Relaxed structures: Fm-3m TaN(100) on Ia-3 Sc2O3(100)

10 cells of TaN(100) on 1 of Sc2O3(100), with [021] along [001]; the film is strained by +0.3% and +0.3% in the plane and +0.2% along its normal. The learned potential PET-MAD placed the film on the substrate, for up to three pairs of terminations. DFT then relaxed up to 6 Å on each side of the interface, with the rest of the substrate held and the rest of the film rigid, and the same atoms of each slab alone.

The interface (60 N, 96 O, 64 Sc and 60 Ta atoms), relaxed in r2SCAN+rVV10:
280
Lattice="9.8413 0 0 0 9.8413 0 0 0 48" pbc="T T F"
O 6.272 3.726 6.753
O 8.486 6.121 6.751
Sc 5.436 2.523 7.911
Sc 7.379 4.925 7.868
Sc 9.33 7.316 7.915
Sc 2.461 0.001 8.32
O 3.631 1.706 8.6
O 1.294 8.139 8.598
O 6.395 1.089 8.901
O 8.736 3.509 8.906
O 6.023 6.335 8.905
O 8.369 8.752 8.902
O 1.22 0.989 9.407
O 6.046 3.674 9.423
O 8.712 6.167 9.422
O 3.703 8.853 9.408
Sc 7.507 2.391 10.074
Sc 7.256 7.45 10.075
Sc 5.036 0.363 10.178
Sc 9.727 9.479 10.18
Sc 2.496 2.328 10.273
Sc 9.573 4.614 10.294
Sc 5.191 5.227 10.295
Sc 2.428 7.515 10.274
O 3.816 3.744 11.099
O 1.106 6.099 11.098
O 8.817 1.152 11.157
O 5.946 8.691 11.158
O 1.144 3.413 11.409
O 3.778 6.429 11.409
O 3.425 1.072 11.48
O 1.496 8.77 11.48
O 6.117 1.499 11.608
O 8.262 3.804 11.56
O 6.502 6.04 11.56
O 8.647 8.345 11.608
Sc 2.46 4.919 12.226
Sc 7.38 0 12.311
Sc 9.483 2.446 12.642
Sc 4.604 2.463 12.637
Sc 0.318 7.379 12.637
Sc 5.28 7.397 12.642
Sc 2.46 0 13.011
Sc 7.38 4.921 13.043
O 1.17 1.522 13.702
O 6.091 3.399 13.702
O 8.671 6.442 13.702
O 3.75 8.32 13.702
O 8.32 1.066 13.806
O 3.399 3.855 13.806
O 1.522 5.987 13.806
O 6.442 8.775 13.806
O 3.855 1.17 14.157
O 8.775 3.75 14.157
O 5.987 6.091 14.157
O 1.066 8.671 14.157
Sc 0 0.351 15.096
Sc 2.46 2.46 15.096
Sc 7.381 2.46 15.096
Sc 4.921 4.57 15.096
Sc 0 5.272 15.096
Sc 2.46 7.381 15.096
Sc 7.381 7.381 15.096
Sc 4.921 9.49 15.096
O 5.987 1.17 16.035
O 1.066 3.75 16.035
O 3.855 6.091 16.035
O 8.775 8.671 16.035
O 1.522 1.066 16.386
O 6.442 3.855 16.386
O 8.32 5.987 16.386
O 3.399 8.775 16.386
O 8.671 1.522 16.49
O 3.75 3.399 16.49
O 1.17 6.442 16.49
O 6.091 8.32 16.49
Sc 7.381 0 17.205
Sc 2.46 4.921 17.205
Sc 0.351 2.46 17.556
Sc 5.272 2.46 17.556
Sc 4.57 7.381 17.556
Sc 9.49 7.381 17.556
Sc 2.46 0 17.908
Sc 7.381 4.921 17.908
O 3.75 1.522 18.622
O 8.671 3.399 18.622
O 6.091 6.442 18.622
O 1.17 8.32 18.622
O 6.442 1.066 18.727
O 1.522 3.855 18.727
O 3.399 5.987 18.727
O 8.32 8.775 18.727
O 1.066 1.17 19.078
O 5.987 3.75 19.078
O 8.775 6.091 19.078
O 3.855 8.671 19.078
Sc 4.921 0.351 20.017
Sc 2.46 2.46 20.017
Sc 7.381 2.46 20.017
Sc 0 4.57 20.017
Sc 4.921 5.272 20.017
Sc 2.46 7.381 20.017
Sc 7.381 7.381 20.017
Sc 0 9.49 20.017
O 8.775 1.17 20.956
O 3.855 3.75 20.956
O 1.066 6.091 20.956
O 5.987 8.671 20.956
O 3.399 1.066 21.307
O 8.32 3.855 21.307
O 6.442 5.987 21.307
O 1.522 8.775 21.307
O 6.091 1.522 21.411
O 1.17 3.399 21.411
O 3.75 6.442 21.411
O 8.671 8.32 21.411
Sc 7.381 0 22.095
Sc 2.46 4.921 22.068
Sc 4.555 2.43 22.475
Sc 9.52 2.458 22.493
Sc 0.365 7.411 22.474
Sc 5.242 7.383 22.493
Sc 2.46 0 22.826
Sc 7.38 4.92 22.883
O 1.19 1.5 23.549
O 3.346 3.807 23.548
O 1.573 6.034 23.546
O 3.73 8.341 23.548
O 8.346 1.045 23.624
O 6.416 8.795 23.623
O 6.062 3.402 23.676
O 8.698 6.438 23.673
O 3.896 1.131 23.977
O 8.725 3.737 24.009
O 6.035 6.103 24.01
O 1.024 8.71 23.976
Sc 7.376 2.263 24.843
Sc 4.702 4.596 24.778
Sc 0.216 5.243 24.774
Sc 7.386 7.577 24.841
Sc 0.064 0.373 25.016
Sc 2.554 2.353 25.026
Sc 2.364 7.488 25.022
Sc 4.857 9.469 25.016
O 1.132 3.682 25.641
O 3.785 6.158 25.641
O 6.144 0.98 25.787
O 8.618 8.858 25.785
O 3.816 3.464 26.148
O 1.099 6.379 26.142
O 1.449 1.16 26.339
O 3.471 8.68 26.337
O 8.626 1.703 26.378
O 6.135 8.136 26.375
Sc 2.453 4.922 26.825
Sc 7.382 9.838 27.014
Sc 0.376 2.539 27.261
Sc 4.542 7.299 27.255
O 1.01 4.303 28.082
O 3.887 5.547 28.087
N 6.905 1.342 29.082
N 7.849 8.503 29.076
N 9.832 2.337 29.613
N 4.933 7.507 29.607
N 3.944 0.489 29.713
N 0.981 9.348 29.726
N 5.966 4.376 29.821
N 8.785 5.469 29.831
Ta 8.744 0.431 30.011
Ta 5.078 2.299 30.01
Ta 7.744 3.202 29.993
N 3.008 3.392 30.016
Ta 0.826 4.538 30.007
Ta 4.066 5.287 30.006
N 1.89 6.445 30.021
Ta 7 6.632 29.995
Ta 9.665 7.552 30.004
Ta 6.016 9.413 30.006
Ta 1.961 1.389 30.097
Ta 2.974 8.445 30.095
Ta 9.791 2.555 31.928
Ta 4.928 7.283 31.928
Ta 3.824 0.425 32.025
Ta 6.908 1.431 32.032
Ta 7.826 8.405 32.027
Ta 1.061 9.406 32.033
N 4.93 2.36 32.141
Ta 3.117 3.523 32.121
N 7.805 3.486 32.136
Ta 5.772 4.444 32.059
Ta 8.95 5.386 32.068
Ta 1.761 6.309 32.113
N 6.921 6.356 32.133
N 9.802 7.475 32.133
N 8.914 0.509 32.175
N 1.95 1.611 32.194
N 1.081 4.311 32.234
N 3.805 5.523 32.221
N 2.929 8.223 32.197
N 5.823 9.327 32.171
N 3.909 0.611 34.214
N 6.958 1.331 34.201
N 9.793 2.538 34.183
N 4.979 7.296 34.173
N 7.809 8.501 34.2
N 1.018 9.193 34.224
N 3.045 3.292 34.279
N 5.856 4.59 34.255
N 8.897 5.233 34.262
N 1.866 6.533 34.276
Ta 8.988 0.505 34.424
Ta 1.85 1.406 34.409
Ta 5.088 2.499 34.415
Ta 7.728 3.377 34.41
Ta 1.134 4.409 34.423
Ta 3.783 5.421 34.402
Ta 7.018 6.448 34.419
Ta 9.652 7.318 34.396
Ta 3.068 8.399 34.428
Ta 5.783 9.327 34.418
Ta 3.844 0.46 36.425
Ta 6.796 1.445 36.425
Ta 9.748 2.429 36.425
Ta 2.86 3.413 36.425
Ta 5.812 4.397 36.425
Ta 8.764 5.381 36.425
Ta 1.875 6.365 36.425
Ta 4.828 7.349 36.425
Ta 7.78 8.334 36.425
Ta 0.891 9.318 36.425
N 8.755 0.459 36.628
N 1.867 1.443 36.628
N 4.819 2.427 36.628
N 7.771 3.411 36.628
N 0.882 4.395 36.628
N 3.835 5.379 36.628
N 6.787 6.364 36.628
N 9.74 7.348 36.628
N 2.851 8.332 36.628
N 5.803 9.316 36.628
N 3.901 0.48 38.636
N 6.853 1.464 38.636
N 9.806 2.448 38.636
N 2.917 3.432 38.636
N 5.869 4.416 38.636
N 8.822 5.4 38.636
N 1.933 6.385 38.636
N 4.885 7.369 38.636
N 7.837 8.353 38.636
N 0.949 9.337 38.636
Ta 8.823 0.477 38.884
Ta 1.934 1.461 38.884
Ta 4.887 2.445 38.884
Ta 7.839 3.429 38.884
Ta 0.95 4.413 38.884
Ta 3.902 5.397 38.884
Ta 6.855 6.381 38.884
Ta 9.807 7.366 38.884
Ta 2.918 8.35 38.884
Ta 5.871 9.334 38.884
Ta 3.866 0.45 40.807
Ta 6.818 1.435 40.807
Ta 9.771 2.419 40.807
Ta 2.882 3.403 40.807
Ta 5.834 4.387 40.807
Ta 8.787 5.371 40.807
Ta 1.898 6.355 40.807
Ta 4.85 7.339 40.807
Ta 7.803 8.323 40.807
Ta 0.913 9.308 40.807
N 8.787 0.452 41.165
N 1.898 1.436 41.165
N 4.851 2.421 41.165
N 7.803 3.405 41.165
N 0.914 4.389 41.165
N 3.866 5.373 41.165
N 6.819 6.357 41.165
N 9.771 7.341 41.165
N 2.882 8.325 41.165
N 5.835 9.309 41.165

The strained slab of Fm-3m TaN(100) alone (60 N and 60 Ta atoms), relaxed in r2SCAN+rVV10:
120
Lattice="9.8413 0 0 0 9.8413 0 0 0 25.6" pbc="T T F"
N 3.99 0.514 7.063
N 6.907 1.514 7.063
N 0.053 2.484 7.066
N 2.969 3.482 7.063
N 5.958 4.45 7.066
N 8.876 5.452 7.063
N 2.023 6.42 7.065
N 4.94 7.418 7.062
N 7.927 8.388 7.066
N 1.003 9.388 7.06
Ta 8.877 0.532 7.46
Ta 2.024 1.492 7.46
Ta 4.938 2.498 7.459
Ta 7.93 3.463 7.461
Ta 1.004 4.47 7.459
Ta 3.994 5.43 7.461
Ta 6.91 6.436 7.46
Ta 0.059 7.401 7.461
Ta 2.974 8.406 7.459
Ta 5.962 9.366 7.462
Ta 3.836 0.572 9.381
Ta 6.972 1.433 9.387
Ta 9.74 2.538 9.382
Ta 3.036 3.403 9.386
Ta 5.803 4.508 9.382
Ta 8.939 5.369 9.387
Ta 1.866 6.474 9.381
Ta 5.003 7.339 9.387
Ta 7.771 8.443 9.382
Ta 1.065 9.306 9.386
N 8.951 0.471 9.572
N 1.853 1.532 9.569
N 5.016 2.441 9.571
N 7.756 3.499 9.571
N 1.078 4.407 9.571
N 3.82 5.47 9.57
N 6.983 6.377 9.571
N 9.724 7.436 9.57
N 3.045 8.345 9.57
N 5.788 9.405 9.571
N 3.838 0.583 11.587
N 7.029 1.43 11.586
N 9.743 2.552 11.588
N 3.092 3.397 11.586
N 5.806 4.519 11.588
N 8.998 5.367 11.586
N 1.87 6.489 11.588
N 5.06 7.334 11.586
N 7.775 8.455 11.588
N 1.125 9.303 11.585
Ta 9.006 0.461 11.806
Ta 1.859 1.55 11.797
Ta 5.069 2.429 11.806
Ta 7.765 3.52 11.797
Ta 1.134 4.399 11.806
Ta 3.827 5.487 11.797
Ta 7.037 6.365 11.806
Ta 9.733 7.457 11.797
Ta 3.102 8.335 11.806
Ta 5.796 9.424 11.797
Ta 3.863 0.488 13.802
Ta 6.815 1.473 13.802
Ta 9.768 2.457 13.802
Ta 2.879 3.441 13.802
Ta 5.831 4.425 13.802
Ta 8.784 5.409 13.802
Ta 1.895 6.393 13.802
Ta 4.847 7.377 13.802
Ta 7.799 8.361 13.802
Ta 0.91 9.345 13.802
N 8.775 0.487 14.005
N 1.886 1.471 14.005
N 4.838 2.455 14.005
N 7.791 3.439 14.005
N 0.902 4.423 14.005
N 3.854 5.407 14.005
N 6.806 6.391 14.005
N 9.759 7.376 14.005
N 2.87 8.36 14.005
N 5.822 9.344 14.005
N 3.92 0.508 16.013
N 6.873 1.492 16.013
N 9.825 2.476 16.013
N 2.936 3.46 16.013
N 5.888 4.444 16.013
N 8.841 5.428 16.013
N 1.952 6.412 16.013
N 4.904 7.397 16.013
N 7.857 8.381 16.013
N 0.968 9.365 16.013
Ta 8.842 0.504 16.261
Ta 1.953 1.489 16.261
Ta 4.906 2.473 16.261
Ta 7.858 3.457 16.261
Ta 0.969 4.441 16.261
Ta 3.922 5.425 16.261
Ta 6.874 6.409 16.261
Ta 9.826 7.394 16.261
Ta 2.938 8.378 16.261
Ta 5.89 9.362 16.261
Ta 3.885 0.478 18.183
Ta 6.838 1.462 18.183
Ta 9.79 2.447 18.183
Ta 2.901 3.431 18.183
Ta 5.853 4.415 18.183
Ta 8.806 5.399 18.183
Ta 1.917 6.383 18.183
Ta 4.869 7.367 18.183
Ta 7.822 8.351 18.183
Ta 0.933 9.336 18.183
N 8.806 0.48 18.542
N 1.917 1.464 18.542
N 4.87 2.449 18.542
N 7.822 3.433 18.542
N 0.933 4.417 18.542
N 3.886 5.401 18.542
N 6.838 6.385 18.542
N 9.79 7.369 18.542
N 2.901 8.353 18.542
N 5.854 9.337 18.542

The interface (60 N, 96 O, 64 Sc and 60 Ta atoms), relaxed in r2SCAN+rVV10:
280
Lattice="9.8413 0 0 0 9.8413 0 0 0 48" pbc="T T F"
O 8.388 6.138 7.035
Sc 4.569 7.184 8.225
Sc 9.37 7.322 8.198
Sc 7.641 4.934 8.413
Sc 2.415 0.118 8.554
O 1.343 8.156 8.747
O 3.66 1.528 9.04
O 6.145 6.564 9.017
O 8.879 3.501 9.103
O 3.496 5.941 9.136
O 6.584 0.968 9.232
O 8.446 8.693 9.197
O 3.908 8.7 9.25
O 6.215 3.91 9.494
O 1.175 1.056 9.652
O 8.749 6.106 9.692
Sc 5.095 0.454 10.246
Sc 7.415 2.397 10.207
Sc 5.031 5.153 10.438
Sc 2.434 7.289 10.427
Sc 2.573 2.319 10.535
Sc 7.355 7.495 10.499
Sc 9.763 9.535 10.486
Sc 9.694 4.529 10.596
O 1.097 6.072 11.349
O 8.801 1.177 11.411
O 3.891 3.724 11.379
O 5.934 8.697 11.378
O 3.427 1.044 11.746
O 1.197 3.401 11.707
O 6.449 6.015 11.73
O 1.532 8.728 11.657
O 6.106 1.559 11.807
O 8.313 3.835 11.793
O 3.746 6.428 11.801
O 8.649 8.365 11.891
Sc 7.33 0.061 12.542
Sc 2.495 4.914 12.528
Sc 4.619 2.433 12.892
Sc 9.478 2.442 12.895
Sc 0.35 7.385 12.892
Sc 5.262 7.389 12.873
Sc 2.473 9.826 13.229
Sc 7.369 4.925 13.252
O 1.17 1.522 13.945
O 6.091 3.399 13.945
O 8.671 6.442 13.945
O 3.75 8.32 13.945
O 8.32 1.066 14.049
O 3.399 3.855 14.049
O 1.522 5.987 14.049
O 6.442 8.775 14.049
O 3.855 1.17 14.401
O 8.775 3.75 14.401
O 5.987 6.091 14.401
O 1.066 8.671 14.401
Sc 0 0.351 15.339
Sc 2.46 2.46 15.339
Sc 7.381 2.46 15.339
Sc 4.921 4.57 15.339
Sc 0 5.272 15.339
Sc 2.46 7.381 15.339
Sc 7.381 7.381 15.339
Sc 4.921 9.49 15.339
O 5.987 1.17 16.278
O 1.066 3.75 16.278
O 3.855 6.091 16.278
O 8.775 8.671 16.278
O 1.522 1.066 16.63
O 6.442 3.855 16.63
O 8.32 5.987 16.63
O 3.399 8.775 16.63
O 8.671 1.522 16.734
O 3.75 3.399 16.734
O 1.17 6.442 16.734
O 6.091 8.32 16.734
Sc 7.381 0 17.449
Sc 2.46 4.921 17.449
Sc 0.351 2.46 17.8
Sc 5.272 2.46 17.8
Sc 4.57 7.381 17.8
Sc 9.49 7.381 17.8
Sc 2.46 0 18.151
Sc 7.381 4.921 18.151
O 3.75 1.522 18.866
O 8.671 3.399 18.866
O 6.091 6.442 18.866
O 1.17 8.32 18.866
O 6.442 1.066 18.97
O 1.522 3.855 18.97
O 3.399 5.987 18.97
O 8.32 8.775 18.97
O 1.066 1.17 19.321
O 5.987 3.75 19.321
O 8.775 6.091 19.321
O 3.855 8.671 19.321
Sc 4.921 0.351 20.26
Sc 2.46 2.46 20.26
Sc 7.381 2.46 20.26
Sc 0 4.57 20.26
Sc 4.921 5.272 20.26
Sc 2.46 7.381 20.26
Sc 7.381 7.381 20.26
Sc 0 9.49 20.26
O 8.775 1.17 21.199
O 3.855 3.75 21.199
O 1.066 6.091 21.199
O 5.987 8.671 21.199
O 3.399 1.066 21.55
O 8.32 3.855 21.55
O 6.442 5.987 21.55
O 1.522 8.775 21.55
O 6.091 1.522 21.654
O 1.17 3.399 21.654
O 3.75 6.442 21.654
O 8.671 8.32 21.654
Sc 7.367 0.02 22.369
Sc 2.459 4.92 22.361
Sc 4.597 2.455 22.709
Sc 9.452 2.468 22.708
Sc 0.354 7.375 22.739
Sc 5.234 7.433 22.702
Sc 7.393 4.953 23.068
Sc 2.504 9.737 23.051
O 1.154 1.438 23.603
O 6.113 3.464 23.74
O 3.739 8.252 23.847
O 8.248 1.139 23.899
O 3.443 3.824 23.891
O 1.516 5.966 23.851
O 8.661 6.443 23.934
O 6.41 8.82 23.863
O 3.904 1.139 24.199
O 5.973 6.172 24.198
O 1.056 8.628 24.199
O 8.742 3.78 24.287
Sc 2.39 2.301 24.921
Sc 9.815 0.261 25.081
Sc 4.874 4.792 25.051
Sc 0.138 5.281 25.1
Sc 7.282 7.569 25.115
Sc 7.328 2.568 25.196
Sc 2.43 7.437 25.44
Sc 4.746 9.417 25.372
O 1.281 3.724 25.782
O 8.647 8.75 25.99
O 1.481 1.006 26.181
O 3.581 5.761 26.22
O 5.9 1.24 26.267
O 6.125 3.924 26.398
O 3.3 8.811 26.468
O 8.664 1.598 26.607
O 0.975 6.438 26.572
O 6.118 8.343 26.564
Sc 7.342 9.836 27.04
Sc 0.577 2.32 27.275
Sc 2.103 4.933 27.281
Sc 5.068 2.689 27.461
O 3.074 3.036 27.631
O 0.067 4.172 27.87
N 7.146 9.773 29.202
N 6.112 6.828 29.443
N 4.197 0.983 29.457
N 1.106 1.91 29.467
N 5.104 3.859 29.537
N 3.198 7.904 29.465
N 0.172 8.832 29.506
N 7.992 2.852 29.637
N 2.127 5.011 29.563
Ta 3.086 2.944 29.732
Ta 9.799 3.963 29.763
N 9.012 5.957 29.767
Ta 4.166 6.052 29.822
Ta 1.186 7.013 29.828
Ta 5.169 8.818 29.785
Ta 2.264 9.795 29.79
Ta 9.045 0.85 29.9
Ta 6.22 1.727 29.891
Ta 7.023 4.886 29.881
Ta 7.987 7.82 29.869
Ta 4.05 1.017 31.742
Ta 0.993 1.965 31.736
Ta 4.837 3.904 31.742
Ta 2.246 4.847 31.751
Ta 6.065 6.952 31.779
Ta 2.933 7.835 31.753
Ta 0.144 8.826 31.81
Ta 6.966 9.784 31.829
N 2.07 0.034 31.939
Ta 8.031 3.039 31.905
Ta 8.873 5.718 31.938
N 1.006 6.754 31.95
N 4.932 8.835 31.939
N 8.916 0.976 32.013
N 6.002 2.037 31.984
N 2.952 2.836 32.026
N 0.24 3.951 32.002
N 6.807 4.889 31.971
N 4.102 5.974 31.951
N 8.059 7.805 31.985
N 6.867 0.069 33.977
N 4.165 0.927 33.973
N 0.97 1.963 33.989
N 4.875 3.963 33.981
N 2.238 4.84 33.982
N 6.146 6.849 33.977
N 2.964 7.887 33.978
N 0.259 8.76 34.003
N 8.133 2.872 34.063
N 8.839 5.94 34.083
Ta 2.133 0.091 34.207
Ta 8.94 0.796 34.203
Ta 6.049 2.125 34.194
Ta 3.011 2.785 34.214
Ta 0.197 4.036 34.184
Ta 6.925 4.772 34.181
Ta 4.115 6.016 34.208
Ta 1.086 6.699 34.198
Ta 8.027 8.017 34.203
Ta 5.006 8.738 34.203
Ta 3.969 0.966 36.207
Ta 1.017 1.95 36.207
Ta 7.906 2.934 36.207
Ta 4.953 3.918 36.207
Ta 2.001 4.902 36.207
Ta 8.89 5.886 36.207
Ta 5.938 6.87 36.207
Ta 2.985 7.855 36.207
Ta 0.033 8.839 36.207
Ta 6.922 9.823 36.207
N 8.881 0.967 36.41
N 5.929 1.951 36.41
N 2.976 2.936 36.41
N 0.024 3.92 36.41
N 6.913 4.904 36.41
N 3.96 5.888 36.41
N 1.008 6.872 36.41
N 7.897 7.856 36.41
N 4.944 8.84 36.41
N 1.992 9.824 36.41
N 4.027 0.946 38.418
N 1.074 1.93 38.418
N 7.963 2.915 38.418
N 5.011 3.899 38.418
N 2.058 4.883 38.418
N 8.947 5.867 38.418
N 5.995 6.851 38.418
N 3.042 7.835 38.418
N 0.09 8.819 38.418
N 6.979 9.803 38.418
Ta 8.949 0.949 38.665
Ta 5.996 1.933 38.665
Ta 3.044 2.918 38.665
Ta 0.092 3.902 38.665
Ta 6.981 4.886 38.665
Ta 4.028 5.87 38.665
Ta 1.076 6.854 38.665
Ta 7.965 7.838 38.665
Ta 5.012 8.822 38.665
Ta 2.06 9.807 38.665
Ta 3.992 0.976 40.588
Ta 1.039 1.96 40.588
Ta 7.928 2.944 40.588
Ta 4.976 3.928 40.588
Ta 2.023 4.912 40.588
Ta 8.912 5.896 40.588
Ta 5.96 6.88 40.588
Ta 3.007 7.865 40.588
Ta 0.055 8.849 40.588
Ta 6.944 9.833 40.588
N 8.913 0.974 40.947
N 5.96 1.958 40.947
N 3.008 2.942 40.947
N 0.056 3.926 40.947
N 6.944 4.91 40.947
N 3.992 5.894 40.947
N 1.04 6.878 40.947
N 7.929 7.863 40.947
N 4.976 8.847 40.947
N 2.024 9.831 40.947
